Relaxed point defects in SrIn2S4 (Cccm)

Each is one defect in a periodic cell, named by the atoms that it adds and removes. Nearby atoms may have rearranged, and its site needn't be the most stable one. Unless it was free, the lattice is the bulk crystal's, which may come from another functional.

Cd in place of one In atom (CdIn15S32Sr8, charge -1), relaxed in r2SCAN+rVV10:
56
Lattice="6.5429 10.4096 0 6.5429 -10.4096 0 6.5429 0 -10.5438" pbc="T T T"
S 11.458 -2.602 -8.697
S 14.723 2.619 -8.695
S 11.431 7.835 -8.683
S 8.238 2.62 -8.637
Sr 9.82 -5.224 -7.981
Sr 13.079 -0.015 -7.968
Sr 6.574 0.07 -7.938
Sr 9.813 5.186 -7.916
S 11.451 -7.803 -7.151
S 8.172 -2.589 -7.167
S 14.727 -2.606 -7.153
S 11.478 2.611 -7.156
In 9.848 -8.083 -5.267
S 8.4 -5.965 -5.315
S 11.245 -4.429 -5.303
In 6.567 -2.867 -5.29
In 13.11 -2.869 -5.281
In 9.791 -2.321 -5.297
S 5.119 -0.756 -5.272
S 11.659 -0.761 -5.303
S 7.98 0.767 -5.261
S 14.524 0.766 -5.316
In 9.847 2.326 -5.304
In 6.537 2.886 -5.294
In 13.081 2.885 -5.283
S 8.401 4.444 -5.26
S 11.246 5.981 -5.269
In 9.796 8.092 -5.279
S 8.185 -2.604 -3.418
S 4.94 2.615 -3.417
S 11.454 2.604 -3.425
S 8.178 7.822 -3.41
Sr 9.814 -5.225 -2.658
Sr 6.532 -0.01 -2.603
Sr 13.117 0.062 -2.641
Sr 9.814 5.185 -2.595
S 8.248 -7.8 -1.947
S 4.906 -2.591 -1.88
S 11.431 -2.574 -1.89
S 8.172 2.624 -1.881
Cd 6.553 -7.525 -0.033
S 4.765 -5.837 -0.022
S 8.448 -4.394 -0.017
In 6.124 -3.757 -0.022
In 9.804 -2.273 -0.015
In 3.297 -2.237 -0.012
S 1.426 -0.712 -0.015
S 8.09 -0.59 -0.015
S 11.687 0.711 -0.017
S 5.122 0.83 -0.01
In 9.469 1.571 -0.019
In 3.211 2.362 -0.012
In 6.561 2.97 -0.012
S 4.7 4.501 -0.015
S 8.373 6.043 -0.014
In 6.497 7.58 -0.013

Cd in place of one In atom (CdIn15S32Sr8, charge +1), loosely relaxed in r2SCAN+rVV10:
56
Lattice="6.5429 10.4096 0 6.5429 -10.4096 0 6.5429 0 -10.5438" pbc="T T T"
In 9.935 -2.26 -10.536
S 8.03 -0.752 -10.537
S 11.435 0.834 -10.488
In 15.866 1.461 -10.529
S 15.116 5.943 -10.53
In 13.202 7.485 -10.515
In 13.12 -3.217 -10.431
S 12.774 -6.142 -9.511
S 7.776 3.087 -8.763
S 11.506 -2.67 -8.652
S 14.639 2.563 -8.693
S 11.536 7.863 -8.706
Sr 6.474 0.045 -7.952
Sr 9.845 -5.306 -7.866
Sr 12.974 0.007 -7.916
Sr 9.869 5.325 -7.91
S 8.175 -2.624 -7.173
S 14.726 -2.549 -7.189
S 11.277 -7.938 -7.079
S 11.341 2.631 -7.13
S 8.359 -5.961 -5.299
S 11.266 -4.443 -5.309
In 6.586 -2.892 -5.277
In 13.111 -2.863 -5.321
In 9.784 -2.332 -5.311
S 5.139 -0.77 -5.273
S 11.634 -0.765 -5.277
S 7.923 0.795 -5.321
S 14.393 0.787 -5.301
In 9.73 2.389 -5.276
In 6.423 2.886 -5.314
In 13.013 2.933 -5.305
S 8.281 4.477 -5.316
S 11.228 5.989 -5.269
In 9.808 8.117 -5.333
In 9.754 -8.132 -5.14
S 8.209 7.838 -3.451
S 8.205 -2.581 -3.413
S 4.914 2.608 -3.367
S 11.391 2.717 -3.388
Sr 9.865 -5.181 -2.71
Sr 13.16 -0.09 -2.68
Sr 9.605 5.252 -2.737
Sr 6.454 -0.032 -2.632
S 8.254 -7.851 -2.079
S 11.649 -2.662 -1.913
S 8.117 2.56 -1.857
S 5.021 -2.811 -1.794
Cd 6.032 -7.542 -0.995
S 8.688 -4.294 -0.079
In 10.016 -2.182 -0.114
S 11.578 0.684 -0.09
S 8.006 -0.759 -0.02
In 3.036 2.506 -0.038
In 6.453 2.877 -0.01
S 4.675 4.49 0

Cd in place of one In atom (CdIn15S32Sr8, charge +3), loosely relaxed in r2SCAN+rVV10:
56
Lattice="6.5429 10.4096 0 6.5429 -10.4096 0 6.5429 0 -10.5438" pbc="T T T"
S 15.041 -4.505 -10.484
In 16.468 -2.403 -10.541
S 14.623 -0.821 -10.52
In 15.959 1.377 -10.541
In 13.22 2.988 -10.496
In 13.016 -3.218 -10.388
S 11.675 -5.876 -9.932
S 14.82 2.551 -8.665
S 11.584 7.727 -8.712
S 11.445 -2.543 -8.62
S 12.595 -6.251 -8.153
Sr 6.565 -0.186 -7.958
Sr 9.64 -5.067 -7.878
Sr 13.094 -0.024 -7.897
Sr 9.998 5.272 -7.879
S 11.671 -7.922 -7.164
S 14.754 -2.623 -7.182
S 11.428 2.583 -7.172
S 8.186 -2.571 -7.12
S 8.399 4.373 -5.358
S 8.353 -5.92 -5.309
S 11.226 -4.445 -5.283
In 6.573 -2.864 -5.25
In 13.121 -2.924 -5.334
In 9.822 -2.296 -5.257
S 11.7 -0.765 -5.287
S 5.126 -0.708 -5.295
S 8.042 0.694 -5.297
S 14.547 0.797 -5.344
In 9.888 2.268 -5.27
In 13.062 2.891 -5.331
In 9.798 8.146 -5.31
In 9.766 -7.974 -5.182
S 11.243 6.013 -5.246
In 6.65 2.75 -5.058
S 8.202 -2.595 -3.392
S 4.883 2.59 -3.372
S 11.505 2.665 -3.38
S 8.19 7.795 -3.444
Sr 9.808 -5.075 -2.683
Sr 13.14 -0.112 -2.715
Sr 9.674 5.232 -2.736
Sr 6.594 -0.147 -2.609
S 8.231 -7.784 -2.104
S 11.5 -2.631 -1.9
S 8.22 2.536 -1.865
S 5.014 -2.796 -1.804
Cd 6.117 -7.612 -0.869
In 3.566 2.255 -0.718
In 6.629 7.535 -0.092
In 3.369 -2.274 -0.016
S 1.512 -0.715 -0.045
S 5.248 0.739 -0.026
S 11.696 0.655 -0.007
S 4.701 4.392 -0.04
S 8.481 5.963 -0.041

Cd in place of one In atom (CdIn15S32Sr8, atomic moments summing to 0.7 μB), relaxed in r2SCAN+rVV10:
56
Lattice="6.5429 10.4096 0 6.5429 -10.4096 0 6.5429 0 -10.5438" pbc="T T T"
S 11.305 -5.836 -10.496
In 12.681 -3.74 -10.517
In 9.798 2.368 -10.542
S 11.449 -2.582 -8.681
S 14.72 2.619 -8.694
S 8.209 2.698 -8.688
S 11.428 7.885 -8.702
Sr 13.075 -0.019 -7.96
Sr 9.789 -5.213 -7.946
Sr 6.541 0.056 -7.936
Sr 9.835 5.223 -7.894
S 11.443 -7.807 -7.159
S 8.16 -2.599 -7.162
S 14.727 -2.611 -7.153
S 11.44 2.596 -7.162
In 9.846 -8.096 -5.274
S 8.389 -5.982 -5.273
S 11.244 -4.435 -5.307
In 6.569 -2.868 -5.274
In 13.113 -2.88 -5.279
In 9.795 -2.323 -5.308
S 5.117 -0.76 -5.261
S 11.663 -0.767 -5.299
S 7.97 0.785 -5.312
S 14.518 0.765 -5.323
In 9.844 2.331 -5.275
In 6.522 2.905 -5.298
In 13.065 2.876 -5.304
S 8.397 4.446 -5.253
S 11.25 5.979 -5.271
In 9.795 8.09 -5.281
S 8.2 -2.585 -3.417
S 4.929 2.616 -3.418
S 11.468 2.608 -3.416
S 8.184 7.818 -3.409
Sr 9.833 -5.213 -2.664
Sr 13.119 0.024 -2.671
Sr 6.537 -0.015 -2.62
Sr 9.819 5.184 -2.598
S 8.262 -7.857 -1.923
S 4.927 -2.626 -1.863
S 11.442 -2.594 -1.888
S 8.187 2.612 -1.884
Cd 6.534 -7.511 -0.103
S 11.691 0.74 -0.066
S 8.451 -4.416 -0.018
In 9.795 -2.292 -0.04
In 3.308 -2.226 -0.014
S 1.429 -0.706 -0.009
S 8.08 -0.612 -0.014
S 5.14 0.832 -0.022
In 9.444 1.541 -0.007
In 6.576 2.982 -0.024
S 4.706 4.508 -0.001
S 8.391 6.05 -0.018
In 6.512 7.585 -0.01

Cd in place of one In atom (CdIn15S32Sr8, charge +2, atomic moments summing to 0.7 μB), loosely relaxed in r2SCAN+rVV10:
56
Lattice="6.5429 10.4096 0 6.5429 -10.4096 0 6.5429 0 -10.5438" pbc="T T T"
S 7.968 -0.75 -10.539
S 11.597 0.768 -10.542
S 13.315 -6.364 -9.193
S 11.492 -2.693 -8.707
S 14.642 2.59 -8.694
S 11.505 7.79 -8.708
S 8.195 2.729 -8.643
Sr 6.446 -0.021 -7.922
Sr 12.987 0.014 -7.884
Sr 9.873 5.296 -7.875
Sr 9.674 -5.192 -7.831
S 11.342 -7.831 -7.183
S 14.707 -2.554 -7.201
S 8.141 -2.581 -7.148
S 11.379 2.631 -7.089
In 13.077 -2.871 -5.352
S 8.333 -5.95 -5.278
S 11.208 -4.415 -5.321
In 6.545 -2.862 -5.253
In 9.758 -2.295 -5.276
S 5.092 -0.734 -5.295
S 11.619 -0.746 -5.279
S 7.928 0.81 -5.321
S 14.435 0.788 -5.307
In 6.445 2.906 -5.342
S 8.3 4.483 -5.339
S 11.201 6.018 -5.263
In 9.764 8.143 -5.327
In 9.77 -8.088 -5.248
In 9.757 2.389 -5.241
In 13.019 2.908 -5.248
S 8.144 7.834 -3.461
S 8.166 -2.565 -3.39
S 4.895 2.631 -3.437
S 11.409 2.733 -3.321
Sr 9.593 5.281 -2.761
Sr 9.827 -5.194 -2.717
Sr 13.109 -0.096 -2.699
Sr 6.463 0.027 -2.701
S 8.265 -7.881 -2.094
S 4.912 -2.661 -1.885
S 11.547 -2.685 -1.897
S 8.114 2.604 -1.865
Cd 6.154 -7.572 -0.863
In 3.163 2.301 -0.17
S 8.425 -4.383 -0.082
In 9.944 -2.309 -0.06
In 6.529 -2.894 -0.044
In 3.331 -2.253 -0.001
S 8.041 -0.754 -0.029
S 11.581 0.735 -0.044
In 9.338 1.537 -0.001
In 6.469 2.938 -0.008
S 4.582 4.435 -0.007
S 8.528 5.947 -0.008
In 6.613 7.479 -0.006
